Relaxed structures from a DFT study of Cp adsorbed on Co/Si-terminated CoSi(100)

They can include metastable forms and reference structures, such as a clean host or a free molecule. Learned potentials proposed many of the starting structures, and made any amorphous part.

A slab (C5Co48H5Si48), relaxed in rev-vdW-DF2 with the first 48 atoms held:
106
Lattice="12.4992 0 0 -3.1248 9.3744 0 0 0 22.5" pbc="T T F"
Co 0 2.219 6
Co 6.25 2.219 6
Co 3.125 5.344 6
Co 9.374 5.344 6
Co 0 8.469 6
Co 6.25 8.469 6
Si 0.983 0 6.055
Si 7.232 0 6.055
Si 4.107 3.125 6.055
Si 10.357 3.125 6.055
Si 0.983 6.25 6.055
Si 7.232 6.25 6.055
Si 4.687 0.58 6.874
Si 10.937 0.58 6.874
Co 2.468 1.562 6.929
Co 8.718 1.562 6.929
Si 1.562 3.704 6.874
Si 7.812 3.704 6.874
Co -0.657 4.687 6.929
Co 5.593 4.687 6.929
Si -1.562 6.829 6.874
Si 4.687 6.829 6.874
Co 2.468 7.812 6.929
Co 8.718 7.812 6.929
Co 4.687 2.468 8.21
Co 10.937 2.468 8.21
Co 1.562 5.593 8.21
Co 7.812 5.593 8.21
Co -1.562 8.718 8.21
Co 4.687 8.718 8.21
Si 0.58 1.562 8.264
Si 6.829 1.562 8.264
Si 3.704 4.687 8.264
Si 9.954 4.687 8.264
Si 0.58 7.812 8.264
Si 6.829 7.812 8.264
Co 5.344 0 9.139
Co 11.594 0 9.139
Si 3.125 0.983 9.084
Si 9.374 0.983 9.084
Co 2.219 3.125 9.139
Co 8.469 3.125 9.139
Si 0 4.107 9.084
Si 6.25 4.107 9.084
Co -0.906 6.25 9.139
Co 5.344 6.25 9.139
Si 3.125 7.232 9.084
Si 9.374 7.232 9.084
Co 0.016 2.226 10.421
Co 6.267 2.216 10.424
Co 3.139 5.337 10.421
Co 9.385 5.341 10.426
Co 0.012 8.476 10.427
Co 6.26 8.465 10.424
Si 0.985 0.006 10.493
Si 4.11 3.128 10.487
Si 10.359 3.126 10.495
Si 0.981 6.237 10.488
Si 7.231 6.248 10.494
Si 4.111 9.371 10.495
Si 4.708 0.565 11.298
Si 10.941 0.573 11.298
Co 8.741 1.539 11.311
Co 2.482 1.556 11.341
Si 1.582 3.678 11.343
Si 7.819 3.696 11.306
Co -0.649 4.659 11.329
Co 5.609 4.658 11.309
Si -1.56 6.834 11.291
Si 4.692 6.814 11.301
Co 2.482 7.774 11.303
Co 8.731 7.791 11.305
Co 4.747 2.481 12.593
Co 10.996 2.49 12.611
Co 1.579 5.574 12.586
Co 7.855 5.618 12.612
Co 4.732 8.73 12.612
Co -1.515 8.76 12.613
Si 6.87 1.542 12.844
Si 0.604 1.561 12.819
Si 9.978 4.674 12.839
Si 0.62 7.786 12.846
Si 3.714 4.643 12.856
Si 6.857 7.795 12.851
Co 8.464 3.075 13.412
Co -0.928 6.236 13.365
Co 5.329 6.19 13.401
Co 2.236 9.305 13.395
Co 8.461 9.329 13.399
Si 3.263 0.904 13.463
Si 9.475 0.949 13.469
Si 6.343 4.071 13.471
Si 3.209 7.159 13.456
Si 9.466 7.209 13.455
Co 2.278 2.981 13.554
Si 0.048 4.087 13.585
C 1.333 2.842 15.454
H 1.173 1.781 15.641
C 0.215 3.838 15.575
C 2.549 3.541 15.676
H 3.51 3.071 15.882
H -0.749 3.52 15.988
C 2.221 4.903 16.053
C 0.862 5.066 16.052
H 2.957 5.672 16.286
H 0.329 5.997 16.251

A slab (C5Co48H5Si48), relaxed in rev-vdW-DF2 with the first 48 atoms held:
106
Lattice="12.4992 0 0 -3.1248 9.3744 0 0 0 22.5" pbc="T T F"
Co 0 2.219 6
Co 6.25 2.219 6
Co 3.125 5.344 6
Co 9.374 5.344 6
Co 0 8.469 6
Co 6.25 8.469 6
Si 0.983 0 6.055
Si 7.232 0 6.055
Si 4.107 3.125 6.055
Si 10.357 3.125 6.055
Si 0.983 6.25 6.055
Si 7.232 6.25 6.055
Si 4.687 0.58 6.874
Si 10.937 0.58 6.874
Co 2.468 1.562 6.929
Co 8.718 1.562 6.929
Si 1.562 3.704 6.874
Si 7.812 3.704 6.874
Co -0.657 4.687 6.929
Co 5.593 4.687 6.929
Si -1.562 6.829 6.874
Si 4.687 6.829 6.874
Co 2.468 7.812 6.929
Co 8.718 7.812 6.929
Co 4.687 2.468 8.21
Co 10.937 2.468 8.21
Co 1.562 5.593 8.21
Co 7.812 5.593 8.21
Co -1.562 8.718 8.21
Co 4.687 8.718 8.21
Si 0.58 1.562 8.264
Si 6.829 1.562 8.264
Si 3.704 4.687 8.264
Si 9.954 4.687 8.264
Si 0.58 7.812 8.264
Si 6.829 7.812 8.264
Co 5.344 0 9.139
Co 11.594 0 9.139
Si 3.125 0.983 9.084
Si 9.374 0.983 9.084
Co 2.219 3.125 9.139
Co 8.469 3.125 9.139
Si 0 4.107 9.084
Si 6.25 4.107 9.084
Co -0.906 6.25 9.139
Co 5.344 6.25 9.139
Si 3.125 7.232 9.084
Si 9.374 7.232 9.084
Co 0.009 2.215 10.426
Co 6.264 2.216 10.423
Co 9.391 5.342 10.424
Co 3.139 5.358 10.43
Co 0.014 8.469 10.423
Co 6.262 8.465 10.42
Si 4.11 3.123 10.482
Si 10.357 3.122 10.495
Si 7.236 6.247 10.492
Si 0.986 6.256 10.497
Si -2.142 9.372 10.493
Si 4.102 9.367 10.497
Si 4.708 0.57 11.327
Si 10.94 0.566 11.303
Co 2.477 1.546 11.299
Co 8.73 1.526 11.311
Si 1.566 3.699 11.302
Si 7.826 3.687 11.3
Co 5.616 4.65 11.306
Co -0.639 4.663 11.308
Si -1.555 6.823 11.301
Si 4.704 6.809 11.302
Co 8.737 7.784 11.312
Co 2.477 7.796 11.377
Co 4.727 2.502 12.594
Co 10.98 2.483 12.612
Co 1.613 5.607 12.608
Co 7.877 5.605 12.602
Co -1.509 8.749 12.617
Co 4.709 8.7 12.599
Si 0.605 1.551 12.84
Si 3.73 4.682 12.836
Si 0.608 7.795 12.811
Si 6.855 7.797 12.843
Si 6.849 1.521 12.861
Si 9.995 4.665 12.85
Si 3.201 0.973 13.435
Co 2.209 3.081 13.415
Co 8.468 3.061 13.399
Co -0.908 6.205 13.403
Co 5.398 6.162 13.375
Co 8.46 9.321 13.408
Si 9.457 0.929 13.467
Si 6.367 4.042 13.459
Si 0.093 4.079 13.47
Si 9.481 7.197 13.471
Co 2.199 9.331 13.528
Si 3.255 7.13 13.608
C 1.951 8.412 15.451
C 2.925 7.288 15.598
H 0.88 8.267 15.589
C 5.778 0.246 15.689
H 5.313 1.213 15.876
H 2.586 6.317 15.977
C 4.148 7.916 16.111
C 4.002 9.276 16.104
H 5.07 7.373 16.322
H 7.9 0.629 16.351

A slab (C5Co48H5Si48), relaxed in rev-vdW-DF2 with the first 48 atoms held:
106
Lattice="12.4992 0 0 -3.1248 9.3744 0 0 0 22.5" pbc="T T F"
Co 0 2.219 6
Co 6.25 2.219 6
Co 3.125 5.344 6
Co 9.374 5.344 6
Co 0 8.469 6
Co 6.25 8.469 6
Si 0.983 0 6.055
Si 7.232 0 6.055
Si 4.107 3.125 6.055
Si 10.357 3.125 6.055
Si 0.983 6.25 6.055
Si 7.232 6.25 6.055
Si 4.687 0.58 6.874
Si 10.937 0.58 6.874
Co 2.468 1.562 6.929
Co 8.718 1.562 6.929
Si 1.562 3.704 6.874
Si 7.812 3.704 6.874
Co -0.657 4.687 6.929
Co 5.593 4.687 6.929
Si -1.562 6.829 6.874
Si 4.687 6.829 6.874
Co 2.468 7.812 6.929
Co 8.718 7.812 6.929
Co 4.687 2.468 8.21
Co 10.937 2.468 8.21
Co 1.562 5.593 8.21
Co 7.812 5.593 8.21
Co -1.562 8.718 8.21
Co 4.687 8.718 8.21
Si 0.58 1.562 8.264
Si 6.829 1.562 8.264
Si 3.704 4.687 8.264
Si 9.954 4.687 8.264
Si 0.58 7.812 8.264
Si 6.829 7.812 8.264
Co 5.344 0 9.139
Co 11.594 0 9.139
Si 3.125 0.983 9.084
Si 9.374 0.983 9.084
Co 2.219 3.125 9.139
Co 8.469 3.125 9.139
Si 0 4.107 9.084
Si 6.25 4.107 9.084
Co -0.906 6.25 9.139
Co 5.344 6.25 9.139
Si 3.125 7.232 9.084
Si 9.374 7.232 9.084
Co 0.011 2.219 10.427
Co 6.261 2.212 10.421
Co 3.138 5.348 10.426
Co 9.385 5.34 10.427
Co 0.016 8.473 10.423
Co 6.267 8.467 10.424
Si 0.984 0.003 10.489
Si 7.235 0.001 10.485
Si 4.106 3.114 10.493
Si 10.356 3.124 10.495
Si 7.234 6.245 10.494
Si 0.986 6.255 10.491
Si 4.7 0.556 11.333
Si 10.945 0.573 11.306
Co 2.477 1.532 11.328
Co 8.734 1.533 11.31
Si 1.567 3.707 11.295
Si 7.814 3.689 11.303
Co -0.644 4.67 11.31
Co 5.608 4.653 11.305
Si -1.558 6.819 11.302
Si 4.707 6.816 11.295
Co 2.484 7.806 11.33
Co 8.734 7.787 11.309
Co 4.707 2.446 12.597
Co 10.977 2.494 12.615
Co 1.611 5.636 12.61
Co 7.853 5.606 12.613
Co -1.518 8.736 12.592
Co 4.748 8.732 12.596
Si 6.842 1.513 12.829
Si 0.603 1.551 12.838
Si 0.595 7.821 12.811
Si 6.867 7.795 12.847
Si 3.748 4.655 12.854
Si 9.978 4.669 12.852
Co 2.201 3.102 13.371
Co 8.447 3.063 13.407
Co -0.914 6.207 13.417
Co 5.35 6.191 13.395
Si 3.248 7.163 13.448
Co 8.465 9.325 13.412
Si 9.47 0.944 13.472
Si 6.327 4.042 13.462
Si 0.096 4.088 13.459
Si 9.469 7.2 13.466
Co 2.255 9.254 13.55
Si 3.174 0.944 13.6
C 4.866 0.608 15.442
C 3.361 0.698 15.57
H 5.506 1.474 15.611
C 2.115 8.636 15.691
C 0.906 7.895 16.044
H 3.117 8.335 15.997
C -0.173 8.731 16.01
H 2.94 1.566 16.092
H -1.208 8.443 16.187
H 0.882 6.83 16.275

A slab (C5Co48H5Si48), relaxed in rev-vdW-DF2 with the first 48 atoms held:
106
Lattice="12.4992 0 0 -3.1248 9.3744 0 0 0 22.5" pbc="T T F"
Co 0 2.219 6
Co 6.25 2.219 6
Co 3.125 5.344 6
Co 9.374 5.344 6
Co 0 8.469 6
Co 6.25 8.469 6
Si 0.983 0 6.055
Si 7.232 0 6.055
Si 4.107 3.125 6.055
Si 10.357 3.125 6.055
Si 0.983 6.25 6.055
Si 7.232 6.25 6.055
Si 4.687 0.58 6.874
Si 10.937 0.58 6.874
Co 2.468 1.562 6.929
Co 8.718 1.562 6.929
Si 1.562 3.704 6.874
Si 7.812 3.704 6.874
Co -0.657 4.687 6.929
Co 5.593 4.687 6.929
Si -1.562 6.829 6.874
Si 4.687 6.829 6.874
Co 2.468 7.812 6.929
Co 8.718 7.812 6.929
Co 4.687 2.468 8.21
Co 10.937 2.468 8.21
Co 1.562 5.593 8.21
Co 7.812 5.593 8.21
Co -1.562 8.718 8.21
Co 4.687 8.718 8.21
Si 0.58 1.562 8.264
Si 6.829 1.562 8.264
Si 3.704 4.687 8.264
Si 9.954 4.687 8.264
Si 0.58 7.812 8.264
Si 6.829 7.812 8.264
Co 5.344 0 9.139
Co 11.594 0 9.139
Si 3.125 0.983 9.084
Si 9.374 0.983 9.084
Co 2.219 3.125 9.139
Co 8.469 3.125 9.139
Si 0 4.107 9.084
Si 6.25 4.107 9.084
Co -0.906 6.25 9.139
Co 5.344 6.25 9.139
Si 3.125 7.232 9.084
Si 9.374 7.232 9.084
Co 0.01 2.21 10.417
Co 6.258 2.216 10.431
Co 9.387 5.342 10.419
Co 3.147 5.361 10.424
Co 0.017 8.463 10.43
Co 6.242 8.455 10.446
Si 4.111 3.131 10.483
Si 10.357 3.129 10.482
Si 7.236 6.249 10.491
Si 0.981 6.258 10.48
Si -2.137 9.369 10.488
Si 4.103 9.36 10.528
Si 4.697 0.572 11.322
Si 10.947 0.57 11.289
Co 2.487 1.533 11.305
Co 8.73 1.524 11.31
Si 1.563 3.671 11.292
Si 7.822 3.697 11.292
Co -0.65 4.664 11.303
Co 5.602 4.685 11.332
Si -1.557 6.82 11.303
Si 4.723 6.836 11.31
Co 8.74 7.786 11.301
Co 2.496 7.808 11.364
Co 4.716 2.497 12.603
Co 10.995 2.5 12.588
Co 1.563 5.554 12.559
Co 7.859 5.6 12.607
Co -1.521 8.748 12.612
Si 0.609 1.548 12.831
Si 6.831 1.584 12.784
Si 3.733 4.628 12.817
Si 0.583 7.817 12.836
Si 6.907 7.774 12.831
Co 4.711 8.689 12.8
Si 9.988 4.675 12.857
Si 9.504 0.976 13.429
Co 2.204 3.06 13.418
Co 8.457 3.07 13.391
Co -0.915 6.206 13.406
Si 3.091 6.981 13.396
Co 8.459 9.332 13.401
Si 3.223 0.955 13.471
Si 0.073 4.061 13.476
Si 6.353 4.06 13.484
Co 5.348 6.206 13.48
Si 9.466 7.201 13.48
Co 2.242 9.322 13.512
C 4.678 8.813 15.01
C 4.482 7.364 15.078
C 6.521 0.087 15.315
H 5.293 6.65 15.387
C 3.049 7.141 15.364
H 5.613 9.227 15.399
C 2.413 8.46 15.521
H 6.448 1.118 15.662
H 2.679 6.218 15.814
H 1.453 8.609 16.012

A slab (C5Co48H5Si48), relaxed in rev-vdW-DF2 with the first 48 atoms held:
106
Lattice="12.4992 0 0 -3.1248 9.3744 0 0 0 22.5" pbc="T T F"
Co 0 2.219 6
Co 6.25 2.219 6
Co 3.125 5.344 6
Co 9.374 5.344 6
Co 0 8.469 6
Co 6.25 8.469 6
Si 0.983 0 6.055
Si 7.232 0 6.055
Si 4.107 3.125 6.055
Si 10.357 3.125 6.055
Si 0.983 6.25 6.055
Si 7.232 6.25 6.055
Si 4.687 0.58 6.874
Si 10.937 0.58 6.874
Co 2.468 1.562 6.929
Co 8.718 1.562 6.929
Si 1.562 3.704 6.874
Si 7.812 3.704 6.874
Co -0.657 4.687 6.929
Co 5.593 4.687 6.929
Si -1.562 6.829 6.874
Si 4.687 6.829 6.874
Co 2.468 7.812 6.929
Co 8.718 7.812 6.929
Co 4.687 2.468 8.21
Co 10.937 2.468 8.21
Co 1.562 5.593 8.21
Co 7.812 5.593 8.21
Co -1.562 8.718 8.21
Co 4.687 8.718 8.21
Si 0.58 1.562 8.264
Si 6.829 1.562 8.264
Si 3.704 4.687 8.264
Si 9.954 4.687 8.264
Si 0.58 7.812 8.264
Si 6.829 7.812 8.264
Co 5.344 0 9.139
Co 11.594 0 9.139
Si 3.125 0.983 9.084
Si 9.374 0.983 9.084
Co 2.219 3.125 9.139
Co 8.469 3.125 9.139
Si 0 4.107 9.084
Si 6.25 4.107 9.084
Co -0.906 6.25 9.139
Co 5.344 6.25 9.139
Si 3.125 7.232 9.084
Si 9.374 7.232 9.084
Co 0.015 2.216 10.423
Co 6.26 2.216 10.426
Co 3.142 5.342 10.424
Co 9.389 5.358 10.431
Co 0.013 8.465 10.42
Co 6.264 8.469 10.423
Si 4.108 3.122 10.495
Si 10.36 3.123 10.482
Si 0.987 6.247 10.492
Si 7.236 6.256 10.498
Si -2.147 9.367 10.496
Si 4.108 9.372 10.493
Si 4.691 0.566 11.303
Si 10.958 0.57 11.327
Co 2.481 1.526 11.31
Co 8.728 1.546 11.3
Si 1.577 3.687 11.3
Si 7.816 3.7 11.302
Co -0.633 4.65 11.306
Co 5.611 4.664 11.309
Si -1.546 6.809 11.302
Si 4.696 6.823 11.301
Co 2.488 7.785 11.312
Co 8.727 7.796 11.377
Co 4.731 2.483 12.612
Co 10.977 2.502 12.595
Co 1.628 5.605 12.602
Co 7.863 5.608 12.609
Co -1.54 8.7 12.597
Co 4.741 8.749 12.617
Si 6.856 1.551 12.841
Si 3.747 4.666 12.85
Si 9.98 4.683 12.836
Si 0.606 7.797 12.842
Si 6.859 7.796 12.812
Si 0.601 1.521 12.859
Si 9.453 0.973 13.437
Co 2.219 3.061 13.399
Co 8.459 3.081 13.415
Co -0.85 6.162 13.375
Co 5.342 6.205 13.403
Co 2.211 9.322 13.408
Si 3.209 0.929 13.466
Si 0.118 4.042 13.46
Si 6.344 4.08 13.47
Si 3.232 7.197 13.471
Co 8.452 9.331 13.528
Si 9.506 7.131 13.606
C 8.219 8.417 15.456
C 9.191 7.29 15.599
H 7.148 8.275 15.599
C 12.051 0.249 15.688
H 11.591 1.218 15.873
H 8.852 6.32 15.98
C -2.08 7.915 16.103
C -2.223 9.276 16.095
H 1.679 0.626 16.336
H -1.159 7.369 16.309
